Relaxed structures from a DFT study of an adlayer of dmap on Si-terminated NiSi2(111)

They can include metastable forms and reference structures, such as a clean host or a free molecule. Learned potentials proposed many of the starting structures, and made any amorphous part.

A slab (C20H48N4Ni48O4Si96), relaxed in rev-vdW-DF2 with the first 72 atoms held:
220
Lattice="13.3188 0 0 -6.6594 11.5344 0 0 0 32.5" pbc="T T F"
Si 2.22 0 6
Si 8.879 0 6
Si -1.11 1.922 6
Si 5.549 1.922 6
Si 2.22 3.845 6
Si 8.879 3.845 6
Si -1.11 5.767 6
Si 5.55 5.767 6
Si -4.44 7.69 6
Si 2.22 7.69 6
Si -1.11 9.612 6
Si 5.55 9.612 6
Ni 4.44 0 6.785
Ni 11.099 0 6.785
Ni 1.11 1.922 6.785
Ni 7.769 1.922 6.785
Ni -2.22 3.845 6.785
Ni 4.44 3.845 6.785
Ni 1.11 5.767 6.785
Ni 7.769 5.767 6.785
Ni -2.22 7.69 6.785
Ni 4.44 7.69 6.785
Ni -5.549 9.612 6.785
Ni 1.11 9.612 6.785
Si 0 0 7.57
Si 6.659 0 7.57
Si 3.33 1.922 7.57
Si 9.989 1.922 7.57
Si 0 3.845 7.57
Si 6.659 3.845 7.57
Si -3.33 5.767 7.57
Si 3.33 5.767 7.57
Si 0 7.69 7.57
Si 6.659 7.69 7.57
Si -3.33 9.612 7.57
Si 3.33 9.612 7.57
Si 4.44 0 9.139
Si 11.099 0 9.139
Si 1.11 1.922 9.139
Si 7.769 1.922 9.139
Si -2.22 3.845 9.139
Si 4.44 3.845 9.139
Si 1.11 5.767 9.139
Si 7.769 5.767 9.139
Si -2.22 7.69 9.139
Si 4.44 7.69 9.139
Si -5.549 9.612 9.139
Si 1.11 9.612 9.139
Ni 0 0 9.924
Ni 6.659 0 9.924
Ni 3.33 1.922 9.924
Ni 9.989 1.922 9.924
Ni 0 3.845 9.924
Ni 6.659 3.845 9.924
Ni -3.33 5.767 9.924
Ni 3.33 5.767 9.924
Ni 0 7.69 9.924
Ni 6.659 7.69 9.924
Ni -3.33 9.612 9.924
Ni 3.33 9.612 9.924
Si 2.22 0 10.709
Si 8.879 0 10.709
Si -1.11 1.922 10.709
Si 5.549 1.922 10.709
Si 2.22 3.845 10.709
Si 8.879 3.845 10.709
Si -1.11 5.767 10.709
Si 5.55 5.767 10.709
Si -4.44 7.69 10.709
Si 2.22 7.69 10.709
Si -1.11 9.612 10.709
Si 5.55 9.612 10.709
Si 0.008 0.018 12.286
Si 6.672 0.011 12.283
Si 3.339 1.931 12.284
Si 9.995 1.934 12.292
Si 0 3.855 12.29
Si 6.669 3.861 12.282
Si -3.323 5.778 12.288
Si 3.337 5.779 12.279
Si 0.005 7.708 12.282
Si 6.675 7.701 12.28
Si -3.317 9.626 12.288
Si 3.338 9.626 12.277
Ni 2.226 3.853 13.047
Ni 2.228 7.705 13.046
Ni 5.558 9.624 13.044
Ni 2.225 0.013 13.062
Ni 8.889 0.004 13.069
Ni -1.107 1.933 13.052
Ni 5.565 1.934 13.051
Ni 8.88 3.854 13.051
Ni -1.105 5.787 13.055
Ni 5.556 5.784 13.053
Ni -4.425 7.702 13.065
Ni -1.1 9.626 13.059
Si 4.446 0.01 13.847
Si -2.219 3.852 13.85
Si 4.446 3.851 13.83
Si 1.114 5.775 13.828
Si 4.444 7.701 13.843
Si -5.543 9.619 13.847
Si 11.111 0.01 13.869
Si 1.103 1.931 13.876
Si 7.781 1.933 13.862
Si 7.777 5.771 13.855
Si -2.207 7.705 13.889
Si 1.112 9.618 13.872
Si 5.569 1.93 15.45
Si 2.216 3.845 15.443
Si 5.56 5.785 15.45
Si 2.239 7.701 15.43
Si 5.559 9.616 15.43
Si 2.23 0.012 15.476
Si 8.887 0.001 15.474
Si -1.114 1.939 15.507
Si 8.887 3.855 15.488
Si -1.117 5.778 15.467
Si -4.422 7.689 15.47
Si -1.098 9.635 15.473
Ni 4.449 0.018 16.136
Ni 7.791 1.925 16.146
Ni -2.22 3.864 16.127
Ni 4.447 3.857 16.108
Ni 1.124 5.788 16.1
Ni 7.77 5.774 16.144
Ni -5.554 9.621 16.127
Ni 11.126 0.001 16.164
Ni 1.101 1.925 16.177
Ni -2.195 7.706 16.195
Ni 4.447 7.708 16.152
Ni 1.109 9.598 16.187
Si 6.67 0.031 16.934
Si 3.337 1.95 16.891
Si 3.337 5.763 16.861
Si 6.677 7.699 16.901
Si 3.341 9.633 16.865
Si 10.019 1.918 17.016
Si 6.658 3.826 16.965
Si 0.005 3.896 16.964
Si -3.323 5.766 16.954
Si 0.023 7.663 16.97
Si -3.328 9.609 16.954
Si -6.639 11.522 16.999
H 2.524 0.142 18.533
O 6.604 3.751 18.637
O -0.033 4.026 18.646
O -3.426 9.724 18.635
O 10.161 1.829 18.686
H 5.162 5.232 18.858
H 1.499 5.383 18.86
H 8.944 3.49 19.051
H -1.31 6.043 19.09
H 2.236 7.179 19.059
N 0.139 7.565 19.075
H -0.517 9.58 19.117
H 5.241 9.845 19.109
H 1.766 8.884 19.223
H 7.59 9.44 19.16
N 6.728 11.351 19.161
H -1.806 8.365 19.34
C -4.091 10.834 19.254
H 4.629 11.522 19.336
H 1.173 1.616 19.369
H -0.593 1.8 19.418
C 0.603 5.05 19.412
C 5.788 4.571 19.491
C 1.516 7.862 19.53
C 9.496 2.718 19.616
H 4.21 3.11 19.646
H 7.368 6.028 19.638
C -0.353 6.249 19.597
C -0.771 8.618 19.588
C -5.524 10.417 19.622
C 5.42 10.811 19.601
H 2.367 11.014 19.628
C 0.242 1.167 19.736
H 7.726 1.494 19.722
H -2.023 3.87 19.874
H 5.692 7.838 19.915
H 4.401 0.061 20.102
H 4.339 6.71 20.185
C 4.882 3.671 20.314
C 6.74 5.421 20.334
C 8.478 1.907 20.419
C -3.255 11.278 20.444
C 10.538 3.382 20.498
H 1.733 3.623 20.582
H 1.572 7.774 20.629
C 1.037 4.456 20.746
H -0.572 6.398 20.671
C 5.172 7.224 20.686
H -0.653 8.701 20.683
H -5.635 10.31 20.719
H 5.436 10.672 20.697
C 2.133 11.059 20.702
H 0.255 1.101 20.839
H 1.056 10.793 20.831
H 5.483 2.951 20.891
H 7.418 4.743 20.879
H 2.931 0.591 20.964
H 4.286 4.269 21.02
H 7.937 2.603 21.083
H 11.028 2.629 21.137
H 10.061 4.139 21.144
N 9.101 0.843 21.217
H 2.735 10.296 21.225
H -3.141 10.448 21.16
H 0.166 4.088 21.311
N 6.066 6.265 21.319
H 1.552 5.216 21.354
H 4.753 7.898 21.449
H 7.718 7.614 21.556
C 7.05 6.944 22.148
C 8.803 0.942 22.635
H 7.681 6.202 22.658
H 7.719 0.802 22.861
H 6.542 7.551 22.911
H 9.108 1.927 23.018
H 9.364 0.173 23.188

A slab (C20H48N4Ni48O4Si96), relaxed in rev-vdW-DF2 with the first 72 atoms held:
220
Lattice="13.3188 0 0 -6.6594 11.5344 0 0 0 32.5" pbc="T T F"
Si 2.22 0 6
Si 8.879 0 6
Si -1.11 1.922 6
Si 5.549 1.922 6
Si 2.22 3.845 6
Si 8.879 3.845 6
Si -1.11 5.767 6
Si 5.55 5.767 6
Si -4.44 7.69 6
Si 2.22 7.69 6
Si -1.11 9.612 6
Si 5.55 9.612 6
Ni 4.44 0 6.785
Ni 11.099 0 6.785
Ni 1.11 1.922 6.785
Ni 7.769 1.922 6.785
Ni -2.22 3.845 6.785
Ni 4.44 3.845 6.785
Ni 1.11 5.767 6.785
Ni 7.769 5.767 6.785
Ni -2.22 7.69 6.785
Ni 4.44 7.69 6.785
Ni -5.549 9.612 6.785
Ni 1.11 9.612 6.785
Si 0 0 7.57
Si 6.659 0 7.57
Si 3.33 1.922 7.57
Si 9.989 1.922 7.57
Si 0 3.845 7.57
Si 6.659 3.845 7.57
Si -3.33 5.767 7.57
Si 3.33 5.767 7.57
Si 0 7.69 7.57
Si 6.659 7.69 7.57
Si -3.33 9.612 7.57
Si 3.33 9.612 7.57
Si 4.44 0 9.139
Si 11.099 0 9.139
Si 1.11 1.922 9.139
Si 7.769 1.922 9.139
Si -2.22 3.845 9.139
Si 4.44 3.845 9.139
Si 1.11 5.767 9.139
Si 7.769 5.767 9.139
Si -2.22 7.69 9.139
Si 4.44 7.69 9.139
Si -5.549 9.612 9.139
Si 1.11 9.612 9.139
Ni 0 0 9.924
Ni 6.659 0 9.924
Ni 3.33 1.922 9.924
Ni 9.989 1.922 9.924
Ni 0 3.845 9.924
Ni 6.659 3.845 9.924
Ni -3.33 5.767 9.924
Ni 3.33 5.767 9.924
Ni 0 7.69 9.924
Ni 6.659 7.69 9.924
Ni -3.33 9.612 9.924
Ni 3.33 9.612 9.924
Si 2.22 0 10.709
Si 8.879 0 10.709
Si -1.11 1.922 10.709
Si 5.549 1.922 10.709
Si 2.22 3.845 10.709
Si 8.879 3.845 10.709
Si -1.11 5.767 10.709
Si 5.55 5.767 10.709
Si -4.44 7.69 10.709
Si 2.22 7.69 10.709
Si -1.11 9.612 10.709
Si 5.55 9.612 10.709
Si 0.008 0.018 12.286
Si 6.672 0.011 12.283
Si 3.339 1.931 12.284
Si 9.995 1.935 12.292
Si 0 3.856 12.29
Si 6.669 3.862 12.282
Si -3.323 5.778 12.288
Si 3.337 5.78 12.279
Si 0.004 7.709 12.282
Si 6.675 7.702 12.28
Si -3.318 9.627 12.288
Si 3.338 9.627 12.277
Ni 2.226 3.853 13.047
Ni 2.227 7.705 13.047
Ni 5.558 9.624 13.044
Ni 2.225 0.013 13.062
Ni 8.889 0.005 13.069
Ni -1.107 1.933 13.052
Ni 5.565 1.934 13.051
Ni 8.88 3.854 13.051
Ni -1.106 5.787 13.055
Ni 5.556 5.784 13.053
Ni -4.426 7.703 13.065
Ni -1.1 9.626 13.059
Si 4.445 0.01 13.847
Si 4.446 3.851 13.83
Si 1.113 5.775 13.828
Si 4.444 7.702 13.843
Si -5.543 9.62 13.847
Si 11.111 0.01 13.869
Si 1.103 1.931 13.876
Si 7.781 1.934 13.863
Si -2.219 3.853 13.85
Si 7.777 5.771 13.855
Si -2.208 7.705 13.889
Si 1.112 9.618 13.872
Si 5.568 1.931 15.45
Si 2.215 3.846 15.443
Si 5.559 5.785 15.45
Si 2.238 7.701 15.43
Si 5.559 9.617 15.43
Si 2.23 0.013 15.476
Si 8.886 0.002 15.475
Si -1.114 1.94 15.507
Si 8.887 3.856 15.488
Si -1.118 5.778 15.467
Si -4.422 7.69 15.47
Si -1.098 9.636 15.473
Ni 4.449 0.019 16.136
Ni 7.79 1.926 16.147
Ni -2.221 3.864 16.127
Ni 4.446 3.857 16.108
Ni 1.124 5.788 16.1
Ni 7.769 5.775 16.144
Ni -5.554 9.622 16.127
Ni 11.126 0.002 16.165
Ni 1.101 1.926 16.177
Ni -2.196 7.707 16.195
Ni 4.447 7.709 16.152
Ni 1.108 9.598 16.187
Si 6.67 0.032 16.934
Si 3.336 1.951 16.891
Si 3.336 5.764 16.861
Si 6.677 7.7 16.9
Si 3.341 9.633 16.866
Si 10.018 1.918 17.017
Si 6.657 3.828 16.966
Si 0.004 3.897 16.965
Si -3.324 5.767 16.954
Si 0.022 7.663 16.97
Si -3.328 9.61 16.954
Si -6.64 11.523 16.999
H 2.525 0.143 18.533
O 6.602 3.757 18.638
O -0.035 4.027 18.647
O -3.426 9.726 18.636
O 10.156 1.827 18.687
H 5.171 5.25 18.853
H 1.498 5.383 18.863
H 8.945 3.492 19.052
H -1.311 6.045 19.092
H 2.235 7.179 19.06
N 0.138 7.566 19.076
H -0.518 9.581 19.116
H 5.239 9.853 19.111
H 1.766 8.884 19.223
H 7.59 9.443 19.159
N 6.729 11.355 19.162
H -1.807 8.366 19.341
C -4.09 10.836 19.254
H 4.631 11.53 19.34
H 1.178 1.618 19.369
H -0.588 1.805 19.419
C 0.601 5.051 19.414
C 5.79 4.584 19.489
C 1.515 7.862 19.531
C 9.492 2.717 19.617
H 4.2 3.136 19.641
H 7.382 6.028 19.641
C -0.354 6.25 19.599
C -0.772 8.619 19.588
C -5.523 10.419 19.622
C 5.421 10.818 19.604
H 2.385 11.029 19.616
C 0.247 1.171 19.736
H 7.714 1.502 19.718
H -2.022 3.861 19.883
H 5.726 7.854 19.913
H 4.403 0.063 20.1
H 4.36 6.741 20.173
C 4.874 3.693 20.311
C 6.746 5.427 20.335
C 8.467 1.911 20.416
C -3.253 11.281 20.443
C 10.534 3.375 20.504
H 1.729 3.622 20.586
H 1.571 7.775 20.63
C 1.033 4.456 20.748
H -0.573 6.4 20.673
C 5.196 7.245 20.68
H -0.654 8.703 20.683
H -5.633 10.312 20.719
H 5.438 10.678 20.7
C 2.133 11.063 20.687
H 0.26 1.105 20.84
H 1.055 10.789 20.794
H 5.468 2.969 20.891
H 7.416 4.743 20.883
H 2.933 0.593 20.964
H 4.281 4.296 21.013
H 7.93 2.61 21.08
H 11.018 2.619 21.143
H 10.059 4.133 21.148
N 9.083 0.844 21.219
H 2.731 10.299 21.213
H -3.139 10.451 21.16
H 0.16 4.09 21.312
N 6.075 6.277 21.317
H 1.547 5.217 21.358
H 4.779 7.923 21.442
H 7.74 7.609 21.563
C 7.062 6.946 22.151
C 8.751 0.928 22.63
H 7.684 6.197 22.665
H 7.663 0.778 22.83
H 6.556 7.558 22.912
H 9.039 1.911 23.029
H 9.305 0.157 23.189

A slab (C20H48N4Ni48O4Si96), relaxed in rev-vdW-DF2 with the first 72 atoms held:
220
Lattice="13.3188 0 0 -6.6594 11.5344 0 0 0 32.5" pbc="T T F"
Si 2.22 0 6
Si 8.879 0 6
Si -1.11 1.922 6
Si 5.549 1.922 6
Si 2.22 3.845 6
Si 8.879 3.845 6
Si -1.11 5.767 6
Si 5.55 5.767 6
Si -4.44 7.69 6
Si 2.22 7.69 6
Si -1.11 9.612 6
Si 5.55 9.612 6
Ni 4.44 0 6.785
Ni 11.099 0 6.785
Ni 1.11 1.922 6.785
Ni 7.769 1.922 6.785
Ni -2.22 3.845 6.785
Ni 4.44 3.845 6.785
Ni 1.11 5.767 6.785
Ni 7.769 5.767 6.785
Ni -2.22 7.69 6.785
Ni 4.44 7.69 6.785
Ni -5.549 9.612 6.785
Ni 1.11 9.612 6.785
Si 0 0 7.57
Si 6.659 0 7.57
Si 3.33 1.922 7.57
Si 9.989 1.922 7.57
Si 0 3.845 7.57
Si 6.659 3.845 7.57
Si -3.33 5.767 7.57
Si 3.33 5.767 7.57
Si 0 7.69 7.57
Si 6.659 7.69 7.57
Si -3.33 9.612 7.57
Si 3.33 9.612 7.57
Si 4.44 0 9.139
Si 11.099 0 9.139
Si 1.11 1.922 9.139
Si 7.769 1.922 9.139
Si -2.22 3.845 9.139
Si 4.44 3.845 9.139
Si 1.11 5.767 9.139
Si 7.769 5.767 9.139
Si -2.22 7.69 9.139
Si 4.44 7.69 9.139
Si -5.549 9.612 9.139
Si 1.11 9.612 9.139
Ni 0 0 9.924
Ni 6.659 0 9.924
Ni 3.33 1.922 9.924
Ni 9.989 1.922 9.924
Ni 0 3.845 9.924
Ni 6.659 3.845 9.924
Ni -3.33 5.767 9.924
Ni 3.33 5.767 9.924
Ni 0 7.69 9.924
Ni 6.659 7.69 9.924
Ni -3.33 9.612 9.924
Ni 3.33 9.612 9.924
Si 2.22 0 10.709
Si 8.879 0 10.709
Si -1.11 1.922 10.709
Si 5.549 1.922 10.709
Si 2.22 3.845 10.709
Si 8.879 3.845 10.709
Si -1.11 5.767 10.709
Si 5.55 5.767 10.709
Si -4.44 7.69 10.709
Si 2.22 7.69 10.709
Si -1.11 9.612 10.709
Si 5.55 9.612 10.709
Si 0.013 0.006 12.285
Si 6.663 0.015 12.28
Si 3.336 1.932 12.286
Si 9.994 1.928 12.287
Si 0.007 3.858 12.286
Si 6.672 3.853 12.281
Si -3.321 5.772 12.284
Si 3.338 5.782 12.283
Si 0.01 7.697 12.282
Si 6.669 7.708 12.28
Si -3.328 9.621 12.284
Si 3.337 9.623 12.285
Ni 5.567 5.782 13.041
Ni -1.104 9.622 13.04
Ni 2.229 0.009 13.056
Ni 8.879 0.002 13.064
Ni -1.097 1.924 13.051
Ni 5.554 1.934 13.06
Ni 2.228 3.855 13.057
Ni 8.885 3.851 13.058
Ni -1.105 5.78 13.062
Ni -4.433 7.689 13.059
Ni 2.227 7.701 13.057
Ni 5.554 9.625 13.056
Si -2.211 3.841 13.841
Si 4.45 3.859 13.837
Si -2.215 7.697 13.85
Si 4.447 7.695 13.847
Si 4.445 0.003 13.854
Si 11.101 0 13.854
Si 1.121 1.923 13.861
Si 7.772 1.924 13.863
Si 1.114 5.772 13.863
Si 7.779 5.765 13.875
Si -5.545 9.615 13.851
Si 1.106 9.61 13.863
Si -1.099 1.911 15.449
Si 5.565 5.795 15.425
Si -1.124 9.626 15.426
Si 5.55 1.928 15.47
Si 8.898 3.835 15.47
Si 2.227 3.861 15.455
Si -1.107 5.767 15.476
Si -4.441 7.692 15.457
Si 2.233 7.698 15.469
Si 5.56 9.623 15.489
Si -4.431 11.533 15.489
Si 2.201 11.533 15.466
Ni 1.133 1.919 16.145
Ni -2.202 3.839 16.129
Ni 4.463 3.878 16.113
Ni -2.218 7.702 16.133
Ni 4.458 7.7 16.139
Ni -5.538 9.615 16.14
Ni 4.422 11.524 16.133
Ni 4.447 0.012 16.154
Ni 7.764 1.935 16.175
Ni 1.107 5.785 16.173
Ni 7.774 5.754 16.177
Ni 1.082 9.593 16.153
Si 10.019 1.903 16.901
Si 0.022 3.811 16.895
Si 3.341 5.783 16.877
Si 9.982 5.775 16.948
Si 6.673 7.699 16.912
Si -3.324 9.617 16.91
Si 0.005 11.529 16.897
Si 13.297 0.011 16.982
Si 3.364 1.962 16.977
Si 6.658 3.852 16.964
Si -0.033 7.681 16.984
Si 3.295 9.6 16.989
H -1.182 5.332 18.528
O -3.221 5.728 18.64
O 3.113 9.443 18.649
O 6.493 11.487 18.645
O 3.512 2.023 18.667
H 4.119 3.988 18.757
H 5.9 1.788 19.018
H 1.807 0.48 19.053
N 6.635 3.756 19.08
H -0.755 9.656 19.145
H 5.136 9.675 19.111
H 8.227 2.368 19.161
H 8.725 4.092 19.153
H 5.391 5.48 19.194
N -0.192 7.616 19.157
H -2.271 7.848 19.151
C -1.921 5.73 19.255
H 7.14 5.785 19.339
H 1.85 7.154 19.349
H 1.008 9.351 19.346
C 4.181 3.073 19.373
H 0.775 5.735 19.37
C 7.992 3.371 19.536
C 0.888 0.203 19.595
C 5.669 2.718 19.564
C 6.328 5.102 19.621
C -1.539 7.172 19.617
H 4.321 7.343 19.638
C 0.002 9.013 19.617
C 4.177 9.491 19.625
H -5.336 9.623 19.626
C 0.888 6.772 19.712
H 8.193 0.132 19.91
H 10.549 0.056 19.918
H 0.382 2.28 19.881
H 11.136 3.763 20.108
H -2.926 9.861 20.066
H 3.535 0.094 20.182
C -1.962 4.786 20.446
C 4.239 8.164 20.365
C -5.542 10.434 20.366
C 0.463 1.36 20.482
H 2.415 3.598 20.499
C 3.904 10.682 20.544
H 5.892 2.542 20.635
H 8.016 3.374 20.64
C 3.461 3.323 20.688
H 6.247 5.05 20.721
H -1.579 7.326 20.713
H -0.113 9.051 20.715
H 0.866 6.818 20.816
C -3.172 10.697 20.761
H -0.521 1.149 20.929
H 6.841 10.172 20.886
C 8.364 0.076 20.996
H -0.993 4.774 20.97
H 3.334 8.018 20.973
H 5.121 8.135 21.026
H 3.946 4.147 21.236
H -2.74 5.106 21.158
H 4.753 10.796 21.243
H 8.72 1.074 21.347
H 1.19 1.51 21.291
H 3.476 2.425 21.325
N 2.646 10.548 21.294
N -4.484 10.521 21.371
H -2.402 10.732 21.548
H 0.737 11.408 21.486
H -4.313 8.399 21.635
C -4.497 9.336 22.214
H 7.846 9.242 22.713
C 2.849 10.402 22.724
H 3.521 9.556 22.929
H -3.719 9.418 22.987
H 1.886 10.2 23.219
H 3.29 11.313 23.194

A slab (C25H60N5Ni48O5Si96), relaxed in rev-vdW-DF2 with the first 72 atoms held:
239
Lattice="13.3188 0 0 -6.6594 11.5344 0 0 0 32.5" pbc="T T F"
Si 2.22 0 6
Si 8.879 0 6
Si -1.11 1.922 6
Si 5.549 1.922 6
Si 2.22 3.845 6
Si 8.879 3.845 6
Si -1.11 5.767 6
Si 5.55 5.767 6
Si -4.44 7.69 6
Si 2.22 7.69 6
Si -1.11 9.612 6
Si 5.55 9.612 6
Ni 4.44 0 6.785
Ni 11.099 0 6.785
Ni 1.11 1.922 6.785
Ni 7.769 1.922 6.785
Ni -2.22 3.845 6.785
Ni 4.44 3.845 6.785
Ni 1.11 5.767 6.785
Ni 7.769 5.767 6.785
Ni -2.22 7.69 6.785
Ni 4.44 7.69 6.785
Ni -5.549 9.612 6.785
Ni 1.11 9.612 6.785
Si 0 0 7.57
Si 6.659 0 7.57
Si 3.33 1.922 7.57
Si 9.989 1.922 7.57
Si 0 3.845 7.57
Si 6.659 3.845 7.57
Si -3.33 5.767 7.57
Si 3.33 5.767 7.57
Si 0 7.69 7.57
Si 6.659 7.69 7.57
Si -3.33 9.612 7.57
Si 3.33 9.612 7.57
Si 4.44 0 9.139
Si 11.099 0 9.139
Si 1.11 1.922 9.139
Si 7.769 1.922 9.139
Si -2.22 3.845 9.139
Si 4.44 3.845 9.139
Si 1.11 5.767 9.139
Si 7.769 5.767 9.139
Si -2.22 7.69 9.139
Si 4.44 7.69 9.139
Si -5.549 9.612 9.139
Si 1.11 9.612 9.139
Ni 0 0 9.924
Ni 6.659 0 9.924
Ni 3.33 1.922 9.924
Ni 9.989 1.922 9.924
Ni 0 3.845 9.924
Ni 6.659 3.845 9.924
Ni -3.33 5.767 9.924
Ni 3.33 5.767 9.924
Ni 0 7.69 9.924
Ni 6.659 7.69 9.924
Ni -3.33 9.612 9.924
Ni 3.33 9.612 9.924
Si 2.22 0 10.709
Si 8.879 0 10.709
Si -1.11 1.922 10.709
Si 5.549 1.922 10.709
Si 2.22 3.845 10.709
Si 8.879 3.845 10.709
Si -1.11 5.767 10.709
Si 5.55 5.767 10.709
Si -4.44 7.69 10.709
Si 2.22 7.69 10.709
Si -1.11 9.612 10.709
Si 5.55 9.612 10.709
Si 0.007 0.014 12.283
Si 6.665 0.007 12.285
Si 3.337 1.935 12.286
Si 9.999 1.943 12.29
Si 0.01 3.862 12.287
Si 6.663 3.858 12.295
Si -3.327 5.781 12.29
Si 3.34 5.78 12.29
Si -0.001 7.704 12.293
Si 6.671 7.698 12.29
Si -3.321 9.629 12.279
Si 3.34 9.618 12.283
Ni 8.891 0.011 13.038
Ni 5.555 1.924 13.041
Ni 8.879 3.858 13.047
Ni -1.109 5.78 13.048
Ni 5.557 5.781 13.039
Ni -4.424 7.712 13.044
Ni 2.224 7.698 13.046
Ni 2.222 0.01 13.052
Ni -1.097 1.938 13.059
Ni 2.232 3.858 13.054
Ni -1.118 9.622 13.072
Ni 5.559 9.617 13.05
Si 11.108 0.006 13.831
Si 7.776 1.929 13.841
Si 1.108 5.775 13.849
Si 1.112 9.616 13.836
Si 4.437 0.014 13.875
Si 1.125 1.935 13.868
Si -2.226 3.858 13.865
Si 4.458 3.855 13.865
Si 7.772 5.786 13.868
Si -2.22 7.69 13.891
Si 4.443 7.686 13.861
Si -5.542 9.616 13.853
Si 2.222 0.01 15.447
Si 8.899 0.012 15.437
Si -1.088 1.941 15.457
Si 5.569 1.934 15.462
Si 2.249 3.879 15.472
Si 8.865 3.869 15.496
Si -1.121 5.769 15.475
Si 5.564 5.781 15.505
Si -4.432 7.714 15.462
Si 2.209 7.699 15.472
Si -1.127 9.617 15.482
Si 5.558 9.597 15.453
Ni 7.787 1.932 16.119
Ni 4.481 3.854 16.135
Ni 1.098 5.778 16.123
Ni 7.778 5.815 16.143
Ni 4.425 7.689 16.146
Ni -5.546 9.625 16.143
Ni 1.107 9.634 16.114
Ni 4.463 11.531 16.106
Ni 4.425 0.027 16.184
Ni 1.149 1.944 16.174
Ni 11.076 3.849 16.154
Ni -2.226 7.673 16.194
Si 0.004 0.018 16.881
Si 6.69 0.027 16.871
Si -0.015 3.865 16.887
Si -3.323 9.617 16.921
Si 3.335 9.61 16.883
Si 10.025 1.905 16.969
Si 3.376 1.991 16.985
Si 6.714 3.892 17.012
Si 9.943 5.747 17.022
Si 3.345 5.785 17.001
Si 0.029 7.717 17.001
Si 6.652 7.697 17.01
H 1.95 4.024 18.427
O 10.151 1.825 18.644
O 6.879 3.781 18.685
O 3.215 5.66 18.688
O 0.08 7.731 18.684
O 6.612 7.744 18.697
H 5.633 9.577 18.794
H 2.872 11.383 18.881
H 0.268 9.793 18.97
H 5.542 1.717 19.136
N 3.458 2.065 19.13
H 9.309 3.604 19.142
N 9.913 5.62 19.097
H -1.328 6.049 19.127
H 4.534 0.24 19.223
H 4.625 3.794 19.209
H -1.756 4.302 19.16
C 2.583 4.478 19.217
H 7.259 5.751 19.188
H -3.108 7.694 19.221
H 2.142 0.432 19.304
H 1.35 2.022 19.337
H -5.254 9.816 19.289
H 7.662 1.567 19.386
H 8.512 7.191 19.369
H 2.398 8.511 19.389
C 9.664 0.765 19.493
C -2.021 5.3 19.529
C 6.147 8.868 19.476
C 4.635 1.276 19.567
C 3.662 3.465 19.619
C 9.023 4.538 19.64
C 7.503 4.747 19.56
C -3.78 6.941 19.648
C 0.293 8.856 19.562
C 2.229 1.462 19.678
H 4.455 7.672 19.901
H -1.788 8.909 19.867
H 11.662 0.156 20.012
H 0.92 5.612 19.975
C 8.345 1.155 20.139
H -0.903 2.428 20.091
C 7.353 9.564 20.09
C 1.664 8.699 20.186
C 1.659 4.891 20.351
C 10.742 0.475 20.537
C 5.079 8.384 20.462
C -0.905 8.863 20.519
H 7.861 0.282 20.605
H -1.979 5.315 20.632
H 7.052 10.497 20.595
H 4.71 1.3 20.668
H 3.757 3.406 20.722
H 9.32 4.425 20.699
H -3.678 6.922 20.748
H 4.43 9.245 20.724
H 1.97 9.611 20.718
H 2.276 1.453 20.782
H 1.134 4.013 20.757
H 7.854 8.909 20.817
H 8.521 1.919 20.911
C 6.887 4.578 20.943
H 5.799 4.671 20.887
H 1.695 7.847 20.884
H -3.029 10.331 20.957
H -0.942 7.885 21.059
H 3.74 11.152 21.142
C -1.008 2.212 21.163
H 2.227 5.361 21.168
H 4.306 6.068 21.334
N 11.013 1.618 21.417
H 7.137 3.592 21.365
H -0.166 1.544 21.472
N -1.007 9.987 21.45
H 7.257 5.368 21.613
H -0.91 3.156 21.723
N 5.552 7.719 21.683
C -2.4 10.17 21.844
C 4.56 6.758 22.147
H -2.804 9.289 22.396
H 0.872 9.738 22.397
H 3.618 7.252 22.485
H 6.57 9.404 22.476
H -2.49 11.048 22.502
C -0.191 9.824 22.648
C 10.834 1.312 22.825
C 5.821 8.66 22.765
H 9.821 0.921 23.001
H 4.961 6.18 22.994
H 4.898 9.206 23.076
H 11.567 0.559 23.204
H -0.481 8.917 23.229
H -0.318 10.702 23.298
H 10.954 2.229 23.423
H 6.201 8.114 23.642
